Relaxed surfaces of RhAs (Pnma)

Miller indices refer to the conventional cell with roughly a = 5.7 Å, b = 3.6 Å, c = 6.0 Å. A slab's termination, or an adsorbate's site, needn't be the most stable one. Unless it was free, the lattice is the bulk crystal's, which may come from another functional.

A (011) slab with H added as an adsorbate (12 As, 1 H and 12 Rh atoms), relaxed in RPBE with the first 14 atoms held:
25
Lattice="5.7232 0 0 0 7.1912 0 0 0 22.7738" pbc="T T F"
As 3.988 0.845 5.96
As 4.597 4.441 5.96
Rh 5.695 2.331 7.028
Rh 2.889 5.926 7.028
Rh 2.949 2.978 7.214
Rh 5.636 6.574 7.214
As 1.793 0.856 7.855
As 1.069 4.452 7.855
As 4.556 2.648 9.135
As 4.029 6.243 9.135
Rh 5.661 0.623 10.12
Rh 2.923 4.218 10.12
Rh 2.8 1.101 10.153
Rh 0.062 4.697 10.153
As 1.172 2.669 11.155
As 1.71 6.263 11.16
As 4.646 0.86 12.383
As 3.922 4.408 12.394
Rh 2.771 2.298 13.074
Rh 0.005 5.947 13.173
Rh 0.022 2.951 13.264
Rh 2.85 6.509 13.344
H 4.468 6.208 14.338
As 1.15 0.873 14.38
As 1.73 4.404 14.361

A (011) slab with H added as an adsorbate (12 As, 1 H and 12 Rh atoms), relaxed in RPBE with the first 14 atoms held:
25
Lattice="5.7232 0 0 0 7.1912 0 0 0 22.7738" pbc="T T F"
As 3.988 0.845 5.96
As 4.597 4.441 5.96
Rh 5.695 2.331 7.028
Rh 2.889 5.926 7.028
Rh 2.949 2.978 7.214
Rh 5.636 6.574 7.214
As 1.793 0.856 7.855
As 1.069 4.452 7.855
As 4.556 2.648 9.135
As 4.029 6.243 9.135
Rh 5.661 0.623 10.12
Rh 2.923 4.218 10.12
Rh 2.8 1.101 10.153
Rh 0.062 4.697 10.153
As 1.161 2.665 11.146
As 1.735 6.261 11.114
As 4.639 0.813 12.401
As 3.902 4.394 12.415
Rh 2.77 2.278 13.055
Rh 5.7 5.866 13.16
Rh 0.019 2.91 13.259
Rh 2.789 6.528 13.264
As 1.743 4.396 14.329
As 1.153 0.873 14.355
H 5.165 5.947 14.649

A (011) slab with H added as an adsorbate (12 As, 1 H and 12 Rh atoms), relaxed in RPBE with the first 14 atoms held:
25
Lattice="5.7232 0 0 0 7.1912 0 0 0 22.7738" pbc="T T F"
As 3.988 0.845 5.96
As 4.597 4.441 5.96
Rh 5.695 2.331 7.028
Rh 2.889 5.926 7.028
Rh 2.949 2.978 7.214
Rh 5.636 6.574 7.214
As 1.793 0.856 7.855
As 1.069 4.452 7.855
As 4.556 2.648 9.135
As 4.029 6.243 9.135
Rh 5.661 0.623 10.12
Rh 2.923 4.218 10.12
Rh 2.8 1.101 10.153
Rh 0.062 4.697 10.153
As 1.165 2.66 11.125
As 1.699 6.277 11.131
As 4.683 0.872 12.418
As 4.037 4.477 12.353
Rh 2.81 2.368 13.047
Rh 0.115 5.982 13.078
Rh 2.859 6.59 13.243
Rh 0.045 2.95 13.254
As 1.807 4.457 14.177
As 1.179 0.886 14.357
H 2.075 4.453 15.69

A (011) slab with CH3 added as an adsorbate (12 As, 1 C, 3 H and 12 Rh atoms), relaxed in RPBE with the first 14 atoms held:
28
Lattice="5.7232 0 0 0 7.1912 0 0 0 22.7738" pbc="T T F"
As 3.988 0.845 5.96
As 4.597 4.441 5.96
Rh 5.695 2.331 7.028
Rh 2.889 5.926 7.028
Rh 2.949 2.978 7.214
Rh 5.636 6.574 7.214
As 1.793 0.856 7.855
As 1.069 4.452 7.855
As 4.556 2.648 9.135
As 4.029 6.243 9.135
Rh 5.661 0.623 10.12
Rh 2.923 4.218 10.12
Rh 2.8 1.101 10.153
Rh 0.062 4.697 10.153
As 1.164 2.661 11.123
As 1.696 6.278 11.127
As 4.669 0.878 12.419
As 4.019 4.482 12.357
Rh 2.796 2.377 13.056
Rh 0.105 5.98 13.073
Rh 0.036 2.965 13.246
Rh 2.846 6.59 13.243
As 1.792 4.464 14.2
As 1.154 0.888 14.349
C 2.116 4.467 16.173
H 3.195 4.537 16.352
H 1.716 3.532 16.582
H 1.598 5.336 16.597

A (011) slab (12 As and 12 Rh atoms), relaxed in RPBE with the first 14 atoms held:
24
Lattice="5.7232 0 0 0 7.1912 0 0 0 22.7738" pbc="T T F"
As 3.988 0.845 5.96
As 4.597 4.441 5.96
Rh 5.695 2.331 7.028
Rh 2.889 5.926 7.028
Rh 2.949 2.978 7.214
Rh 5.636 6.574 7.214
As 1.793 0.856 7.855
As 1.069 4.452 7.855
As 4.556 2.648 9.135
As 4.029 6.243 9.135
Rh 5.661 0.623 10.12
Rh 2.923 4.218 10.12
Rh 2.8 1.101 10.153
Rh 0.062 4.697 10.153
As 1.169 2.672 11.14
As 1.693 6.268 11.14
As 4.654 0.871 12.419
As 3.932 4.466 12.419
Rh 2.777 2.345 13.058
Rh 0.086 5.94 13.058
Rh 0.03 2.992 13.245
Rh 2.833 6.588 13.245
As 1.126 0.882 14.311
As 1.737 4.478 14.311
